Relaxed structures from a DFT study of Cr on Ga's site at the As core of the 90° Shockley partial in GaAs (F-43m)

They can include metastable forms and reference structures, such as a clean host or a free molecule. Learned potentials proposed many of the starting structures, and made any amorphous part.

The defect in the dipole's cell (As288CrGa287, charge -2, net moment 3 μB), relaxed in r2SCAN:
576
Lattice="19.6274 -19.6999 0.0151 21.968 19.6999 -0.0305 0 0 16.0337" pbc="T T T"
As 20.427 -16.828 0.027
Ga 22.716 -16.003 0.02
As 15.679 -13.527 0.024
As 22.617 -13.547 0.013
Ga 17.996 -12.71 0.02
As 10.986 -10.239 0.024
As 17.969 -10.247 0.013
Ga 20.287 -9.434 0.008
As 20.323 -6.974 0.006
Ga 29.464 -6.263 0.003
Ga 22.64 -6.153 -0.001
Ga 8.594 -6.113 0.022
Ga 15.704 -6.132 0.002
As 8.5 -3.657 0.024
As 22.766 -3.694 -0.006
As 36.158 -3.724 0.048
Ga 3.802 -2.867 0.025
Ga 18.194 -2.862 -0.002
As 18.543 -0.419 -0.002
As 38.092 -0.417 0.028
Ga 1.099 0.412 0.042
As 21.158 2.872 -0.008
As 35.425 2.855 0.038
As 14.367 3.002 -0.01
Ga 23.498 3.699 -0.008
Ga 37.735 3.706 0.009
Ga 16.649 3.756 -0.003
As 30.628 6.088 0.018
As 16.715 6.191 0.002
As 23.597 6.157 -0.005
Ga 19.009 7 -0.005
Ga 25.935 6.961 0.002
Ga 32.952 6.969 0.011
As 19.021 9.447 0.003
As 25.956 9.428 -0.001
Ga 14.422 10.228 0.021
Ga 21.321 10.269 -0.004
Ga 28.281 10.256 0.011
As 21.273 12.724 -0.001
As 28.247 12.723 -0.001
Ga 16.648 13.528 0.013
Ga 23.577 13.543 -0.005
As 23.465 15.998 -0.007
Ga 18.794 16.829 0.011
Ga 31.744 -3.021 0.084
As 3.443 -0.417 0.09
Ga 7.909 0.397 0.065
Ga 35.716 0.379 0.115
Ga 30.678 3.585 0.113
As 14.378 12.667 0.062
As 31.741 -0.61 0.164
Ga 13.891 0.621 0.269
Ga 11.648 0.611 1.304
Ga 12.177 -6.044 1.947
As 12.24 -3.562 1.855
Ga 24.355 0.413 1.925
As 10.976 2.933 1.897
Ga 8.705 7.01 1.945
As 16.974 -16.814 2.033
Ga 19.274 -15.989 2.03
As 19.168 -13.534 2.022
As 26.047 -13.51 1.991
Ga 14.487 -12.714 2.029
Ga 21.471 -12.72 2.016
As 21.434 -10.264 2.01
As 28.305 -10.261 1.984
As 14.479 -10.235 2.016
Ga 30.616 -9.502 1.997
Ga 9.821 -9.385 2.034
Ga 16.808 -9.417 2.019
Ga 23.734 -9.441 2.007
As 30.596 -7.081 2
As 16.844 -6.951 2.021
As 23.758 -6.992 2.003
As 9.828 -6.891 2.021
Ga 26.063 -6.19 1.996
Ga 19.18 -6.144 2.011
As 5.02 -3.67 2.036
As 19.309 -3.685 2.014
As 26.15 -3.744 1.99
Ga 21.649 -2.855 1.996
Ga 28.448 -2.946 1.994
Ga 14.685 -2.804 1.979
Ga 35.02 -2.829 2.048
As 28.992 -0.566 1.996
As 34.43 -0.452 2.047
As 21.987 -0.409 1.98
Ga 17.506 0.415 2.027
Ga 39.254 0.425 2
As 4.238 2.87 2.009
As 17.726 2.873 2
As 24.668 2.863 1.979
Ga 27.061 3.637 1.987
Ga 34.147 3.636 2.031
Ga 20.032 3.702 1.998
Ga 6.492 3.75 1.966
Ga 13.218 3.823 1.967
As 27.114 6.118 1.994
As 34.135 6.126 2.008
As 13.275 6.24 1.997
As 20.135 6.159 1.998
Ga 29.468 6.926 2.031
Ga 15.577 6.995 2.004
Ga 22.448 6.986 1.998
As 15.578 9.431 2.015
As 22.475 9.445 2
As 29.472 9.423 2.011
Ga 17.865 10.261 2.004
Ga 24.793 10.267 2.001
As 17.815 12.709 2.006
As 24.759 12.73 2.001
Ga 20.102 13.538 2.001
Ga 27.077 13.568 2.006
As 19.984 15.988 1.996
Ga 22.266 16.819 1.992
As 21.948 19.275 1.999
Ga 32.854 -6.203 2.084
Ga 7.341 -2.791 2.071
As 15.215 -0.395 2.059
Ga 4.644 0.421 2.077
As 31.855 2.668 2.069
As 32.786 -3.766 2.161
As 7.03 -0.338 2.21
Cr 31.445 0.122 2.39
As 11.758 -0.357 3.636
Ga 11.19 -2.746 3.917
Ga 27.727 0.352 3.858
Ga 35.781 0.405 3.891
Ga 9.862 3.801 3.926
As 9.851 6.232 3.941
As 20.436 -16.825 4.033
Ga 22.727 -15.999 4.031
As 15.688 -13.528 4.026
As 22.618 -13.547 4.02
Ga 18.003 -12.711 4.025
Ga 24.909 -12.726 4.01
As 17.974 -10.251 4.019
As 24.864 -10.281 4.008
As 10.984 -10.25 4.034
Ga 27.159 -9.481 3.994
Ga 13.306 -9.378 4.012
Ga 20.29 -9.437 4.015
As 27.155 -7.052 4.001
As 20.326 -6.98 4.011
As 13.323 -6.888 3.988
Ga 29.465 -6.328 4.007
Ga 22.638 -6.153 4.005
Ga 15.68 -6.102 4.023
Ga 8.671 -5.998 4.032
As 29.448 -3.925 3.991
As 22.758 -3.699 3.999
As 36.201 -3.73 4.01
As 15.778 -3.636 4.03
As 8.697 -3.49 4.037
Ga 3.775 -2.878 4.028
Ga 25.076 -2.878 3.985
Ga 18.162 -2.844 4.014
As 3.438 -0.422 4.029
As 25.388 -0.432 3.955
As 38.144 -0.414 3.994
Ga 1.117 0.418 4.013
Ga 14.059 0.399 4.046
Ga 20.878 0.422 4.012
As 28.213 2.789 3.998
As 14.292 2.872 3.954
As 21.169 2.874 3.996
As 35.439 2.866 4.008
As 7.578 2.997 3.995
Ga 30.672 3.532 4.025
Ga 16.588 3.688 3.997
Ga 23.51 3.696 3.982
Ga 37.747 3.709 4.003
As 16.686 6.144 4.004
As 30.625 6.056 4.048
As 23.61 6.161 3.993
Ga 12.141 7.02 3.999
Ga 18.986 6.97 4
Ga 25.947 6.975 3.989
Ga 32.947 6.954 4.01
As 12.13 9.444 4.003
As 19.009 9.424 4.002
As 25.977 9.45 3.998
Ga 14.431 10.229 4.017
Ga 21.309 10.255 4.003
Ga 28.309 10.296 4.005
As 14.401 12.661 4.036
As 21.264 12.711 4.003
As 28.306 12.784 4.002
Ga 16.668 13.525 4.011
Ga 23.567 13.533 4.002
As 23.447 15.987 3.997
Ga 18.829 16.832 3.999
As 18.527 -0.402 4.07
Ga 31.639 -2.983 4.223
Ga 8.07 0.607 4.296
As 31.132 -0.615 4.819
Ga 10.31 0.599 5.331
As 28.834 -0.641 5.786
As 10.946 2.922 5.907
As 16.968 -16.818 6.041
Ga 19.272 -15.995 6.039
As 19.165 -13.538 6.032
As 26.046 -13.507 6.028
Ga 14.509 -12.699 6.026
Ga 21.47 -12.723 6.027
As 21.431 -10.267 6.021
As 28.311 -10.263 5.998
As 14.485 -10.228 6.013
Ga 30.613 -9.482 6.024
Ga 9.819 -9.387 6.033
Ga 16.815 -9.42 6.02
Ga 23.732 -9.446 6.01
As 30.609 -7.057 6.028
As 16.852 -6.959 6.013
As 23.75 -6.998 6.011
As 9.825 -6.895 6.035
Ga 26.055 -6.207 6.004
Ga 19.185 -6.149 6.013
Ga 12.172 -6.046 6.012
As 26.116 -3.766 6.003
As 4.994 -3.7 6.023
As 19.313 -3.693 6.006
As 12.226 -3.558 6.01
Ga 28.416 -3.038 5.976
Ga 21.65 -2.862 6.001
Ga 35.082 -2.914 6.02
Ga 7.3 -2.811 6.021
As 34.827 -0.452 5.956
As 21.992 -0.416 6.004
Ga 24.317 0.431 5.965
Ga 39.288 0.426 5.984
As 4.234 2.875 6.024
As 17.705 2.869 6.006
As 24.647 2.876 5.99
Ga 13.238 3.714 5.969
Ga 20.026 3.69 5.997
Ga 27.021 3.675 5.961
Ga 34.256 3.683 6.034
Ga 6.499 3.753 6.024
As 27.097 6.144 5.998
As 13.263 6.162 5.986
As 20.13 6.151 6.003
As 34.161 6.154 6.016
Ga 8.711 7 5.962
Ga 15.558 6.971 6.006
Ga 22.446 6.974 5.997
Ga 29.446 6.953 6.014
As 15.571 9.414 6.017
As 22.471 9.434 6.004
As 29.464 9.44 6.014
Ga 17.865 10.238 6.005
Ga 24.789 10.252 6.002
As 17.826 12.684 6.001
As 24.749 12.713 6.003
Ga 20.109 13.533 6.008
Ga 27.064 13.545 6
As 19.997 15.987 6.001
Ga 22.279 16.824 6.006
As 22.002 19.286 6.006
Ga 32.904 -6.276 6.071
As 32.873 -3.851 6.123
Ga 14.64 -2.776 6.057
As 6.748 -0.401 6.101
Ga 4.467 0.411 6.067
Ga 17.332 0.424 6.068
As 31.939 2.803 6.119
As 14.937 -0.327 6.197
Ga 32.573 0.407 6.456
As 10.197 -0.385 7.643
Ga 10.81 -2.771 7.918
As 25.477 -0.422 7.926
Ga 27.862 0.406 7.862
Ga 35.925 0.379 7.939
Ga 9.876 3.768 7.927
As 20.436 -16.825 8.046
Ga 22.724 -15.998 8.04
As 15.681 -13.53 8.037
As 22.626 -13.54 8.031
Ga 18 -12.71 8.037
Ga 24.908 -12.681 8.02
As 10.981 -10.249 8.041
As 17.968 -10.248 8.03
As 24.879 -10.238 8.016
Ga 13.312 -9.412 8.02
Ga 20.287 -9.434 8.025
Ga 27.184 -9.439 8.001
As 20.32 -6.975 8.023
As 27.202 -6.994 8.008
As 13.352 -6.938 7.995
Ga 22.637 -6.152 8.015
Ga 29.509 -6.205 8.024
Ga 8.591 -6.112 8.039
Ga 15.7 -6.135 8.02
As 29.566 -3.754 8.011
As 36.223 -3.785 8.011
As 8.498 -3.656 8.041
As 15.829 -3.679 8.013
As 22.754 -3.693 8.012
Ga 3.804 -2.87 8.044
Ga 18.189 -2.863 8.015
Ga 25.074 -2.865 7.997
As 18.541 -0.419 8.014
As 38.232 -0.433 8.008
Ga 20.866 0.424 7.993
As 28.197 2.846 7.964
As 35.453 2.825 8.035
As 7.632 2.877 8.005
As 21.156 2.874 8.006
As 14.368 3 8.005
Ga 30.61 3.612 8.05
Ga 23.496 3.701 7.995
Ga 37.758 3.709 8.025
Ga 16.651 3.756 8.011
As 30.608 6.103 8.028
As 9.844 6.201 7.96
As 16.716 6.191 8.012
As 23.594 6.159 8.007
Ga 12.143 6.977 7.988
Ga 19.011 6.998 8.01
Ga 25.93 6.963 8.006
Ga 32.945 6.956 8.015
As 12.137 9.405 7.996
As 19.022 9.446 8.015
As 25.952 9.429 8.013
Ga 14.433 10.205 8.029
Ga 21.322 10.264 8.011
Ga 28.278 10.257 8.018
As 21.276 12.719 8.014
As 28.244 12.724 8.013
Ga 16.685 13.476 8.009
Ga 23.58 13.539 8.012
As 23.468 15.994 8.011
Ga 18.845 16.803 8.013
As 3.458 -0.418 8.115
Ga 1.123 0.416 8.071
Ga 7.905 0.396 8.084
As 14.406 12.638 8.062
Ga 31.883 -3.022 8.183
Ga 13.894 0.619 8.286
As 32.455 -0.641 8.718
Ga 11.649 0.609 9.32
As 34.714 -0.611 9.826
As 12.24 -3.563 9.872
As 28.744 -0.476 9.92
Ga 24.33 0.423 9.947
As 10.977 2.93 9.912
As 19.171 -13.533 10.039
As 26.047 -13.511 10.008
Ga 14.47 -12.747 10.041
Ga 21.475 -12.716 10.032
As 14.464 -10.26 10.032
As 21.438 -10.261 10.026
As 28.306 -10.265 10.001
Ga 30.617 -9.516 10.01
Ga 9.819 -9.386 10.048
Ga 16.798 -9.432 10.036
Ga 23.74 -9.434 10.022
As 30.605 -7.094 10.012
As 16.836 -6.962 10.038
As 23.765 -6.983 10.017
As 9.827 -6.892 10.037
Ga 19.173 -6.15 10.028
Ga 26.071 -6.176 10.007
Ga 12.176 -6.045 9.964
As 19.3 -3.689 10.031
As 26.16 -3.721 9.999
Ga 35.108 -3.029 10.036
Ga 21.638 -2.856 10.013
Ga 28.467 -2.936 10.002
Ga 14.685 -2.803 9.997
As 21.972 -0.408 10
Ga 17.512 0.416 10.047
Ga 39.273 0.429 10.027
As 4.239 2.869 10.029
As 17.728 2.875 10.017
As 24.65 2.87 9.996
Ga 34.156 3.562 10.027
Ga 6.493 3.749 9.985
Ga 20.036 3.702 10.017
Ga 27.031 3.657 10.001
Ga 13.22 3.819 9.983
As 27.1 6.131 10.01
As 34.102 6.071 10.017
As 13.277 6.235 10.013
As 20.135 6.16 10.018
Ga 29.446 6.946 10.038
Ga 8.705 7.006 9.961
Ga 15.582 6.985 10.02
Ga 22.449 6.983 10.017
As 15.585 9.417 10.031
As 22.474 9.443 10.021
As 29.465 9.435 10.025
Ga 17.871 10.249 10.024
Ga 24.792 10.263 10.02
As 17.825 12.695 10.03
As 24.757 12.726 10.022
Ga 20.111 13.526 10.022
Ga 27.075 13.566 10.024
As 19.996 15.978 10.021
Ga 22.276 16.814 10.016
As 21.96 19.272 10.027
As 16.986 -16.816 10.051
Ga 19.286 -15.988 10.05
Ga 32.893 -6.318 10.107
As 5.018 -3.672 10.057
Ga 7.338 -2.792 10.09
As 15.219 -0.395 10.077
Ga 4.643 0.42 10.105
As 31.702 2.77 10.111
As 32.862 -3.896 10.201
As 7.028 -0.339 10.232
Ga 30.994 0.39 10.348
As 11.76 -0.358 11.652
Ga 11.191 -2.746 11.933
Ga 27.669 0.384 11.926
Ga 9.863 3.796 11.942
As 15.676 -13.542 12.043
As 22.617 -13.549 12.037
Ga 17.996 -12.72 12.04
Ga 24.907 -12.727 12.027
As 10.983 -10.256 12.046
As 17.969 -10.259 12.035
As 24.862 -10.282 12.023
Ga 27.157 -9.485 12.01
Ga 13.304 -9.383 12.027
Ga 20.287 -9.441 12.03
As 27.151 -7.053 12.012
As 20.323 -6.983 12.025
As 13.322 -6.892 12.004
Ga 29.461 -6.344 12.012
Ga 22.636 -6.154 12.019
Ga 15.679 -6.104 12.04
Ga 8.671 -5.998 12.049
As 29.45 -3.933 11.988
As 22.755 -3.699 12.011
As 15.778 -3.638 12.048
Ga 25.071 -2.877 12.001
Ga 18.161 -2.844 12.034
As 25.357 -0.425 11.986
As 38.08 -0.429 11.973
Ga 20.886 0.422 12.044
Ga 35.703 0.408 11.979
As 28.166 2.817 12.029
As 14.294 2.872 11.972
As 21.171 2.874 12.019
As 35.418 2.857 12.025
As 7.578 2.994 12.012
Ga 16.59 3.688 12.016
Ga 23.512 3.695 12.014
Ga 37.75 3.696 12.013
As 16.687 6.144 12.026
As 9.85 6.226 11.956
As 23.609 6.159 12.017
Ga 32.947 6.947 12.029
Ga 12.141 7.01 12.014
Ga 18.987 6.971 12.023
Ga 25.946 6.971 12.021
As 12.131 9.433 12.017
As 19.007 9.426 12.031
As 25.976 9.447 12.021
Ga 14.441 10.189 12.043
Ga 21.308 10.254 12.026
Ga 28.306 10.297 12.027
As 21.261 12.711 12.032
As 28.306 12.784 12.021
Ga 16.678 13.495 12.044
Ga 23.565 13.531 12.025
As 23.443 15.986 12.026
Ga 18.835 16.817 12.021
As 20.436 -16.827 12.055
Ga 22.728 -16 12.051
As 36.216 -3.757 12.074
As 8.697 -3.49 12.055
Ga 3.773 -2.879 12.051
As 3.427 -0.424 12.057
As 18.532 -0.401 12.093
Ga 1.099 0.414 12.052
Ga 14.06 0.399 12.064
Ga 30.583 3.624 12.111
As 30.6 6.109 12.068
As 14.42 12.611 12.076
Ga 31.671 -3.071 12.181
Ga 8.072 0.605 12.315
As 31.144 -0.662 12.577
Ga 10.312 0.599 13.348
As 28.908 -0.639 13.768
As 10.947 2.922 13.925
As 19.157 -13.544 14.048
As 26.043 -13.511 14.044
Ga 14.509 -12.698 14.048
Ga 21.464 -12.728 14.043
As 21.427 -10.271 14.036
As 28.304 -10.272 14.012
As 14.486 -10.227 14.029
Ga 30.608 -9.495 14.034
Ga 16.816 -9.42 14.037
Ga 23.728 -9.448 14.025
As 30.592 -7.074 14.038
As 16.854 -6.959 14.029
As 23.748 -6.998 14.024
As 9.827 -6.896 14.049
Ga 26.053 -6.205 14.017
Ga 19.187 -6.148 14.03
Ga 12.174 -6.046 14.028
As 26.119 -3.759 14.009
As 4.995 -3.701 14.042
As 19.318 -3.693 14.023
As 12.228 -3.558 14.026
Ga 28.425 -3.041 13.979
Ga 21.656 -2.862 14.023
Ga 7.301 -2.811 14.038
As 34.766 -0.453 14.031
As 22.01 -0.417 14.036
Ga 24.345 0.424 14.031
Ga 39.179 0.414 14.03
As 4.234 2.873 14.042
As 17.706 2.869 14.026
As 24.651 2.873 14.027
Ga 13.238 3.715 13.986
Ga 20.027 3.69 14.02
Ga 27.025 3.663 14.037
Ga 6.498 3.75 14.041
As 27.1 6.137 14.033
As 13.262 6.163 14.005
As 20.131 6.151 14.024
As 34.16 6.162 14.034
Ga 8.709 6.994 13.977
Ga 15.559 6.967 14.032
Ga 22.447 6.973 14.021
As 22.472 9.433 14.026
As 29.463 9.446 14.038
Ga 17.86 10.246 14.036
Ga 24.79 10.251 14.025
As 24.749 12.712 14.024
Ga 20.098 13.542 14.035
Ga 27.065 13.544 14.02
As 19.977 15.999 14.042
Ga 22.263 16.828 14.031
As 21.93 19.286 14.025
As 16.95 -16.822 14.06
Ga 19.261 -16.003 14.055
Ga 9.82 -9.388 14.05
Ga 32.888 -6.298 14.08
As 32.84 -3.878 14.128
Ga 35.039 -2.917 14.059
Ga 14.64 -2.775 14.075
As 6.749 -0.402 14.119
Ga 4.467 0.41 14.086
Ga 17.332 0.424 14.087
As 31.912 2.852 14.099
Ga 34.24 3.694 14.063
Ga 29.442 6.962 14.065
As 15.571 9.409 14.054
As 17.814 12.696 14.052
As 14.936 -0.326 14.215
Ga 32.497 0.457 14.21
As 10.2 -0.385 15.659
Ga 10.812 -2.772 15.935
Ga 9.877 3.77 15.944
Ga 24.898 -12.693 16.035
As 24.863 -10.255 16.032
Ga 27.165 -9.465 16.016
Ga 13.317 -9.405 16.037
As 27.165 -7.03 16.022
As 13.356 -6.932 16.01
As 29.479 -3.843 16.02
As 15.833 -3.676 16.029
Ga 25.09 -2.865 16.021
As 25.561 -0.434 15.967
Ga 28.014 0.348 16.001
Ga 20.869 0.422 16.015
As 28.255 2.812 16.007
As 7.633 2.878 16.022
As 9.844 6.203 15.977
Ga 12.141 6.983 16.006
As 12.131 9.412 16.015
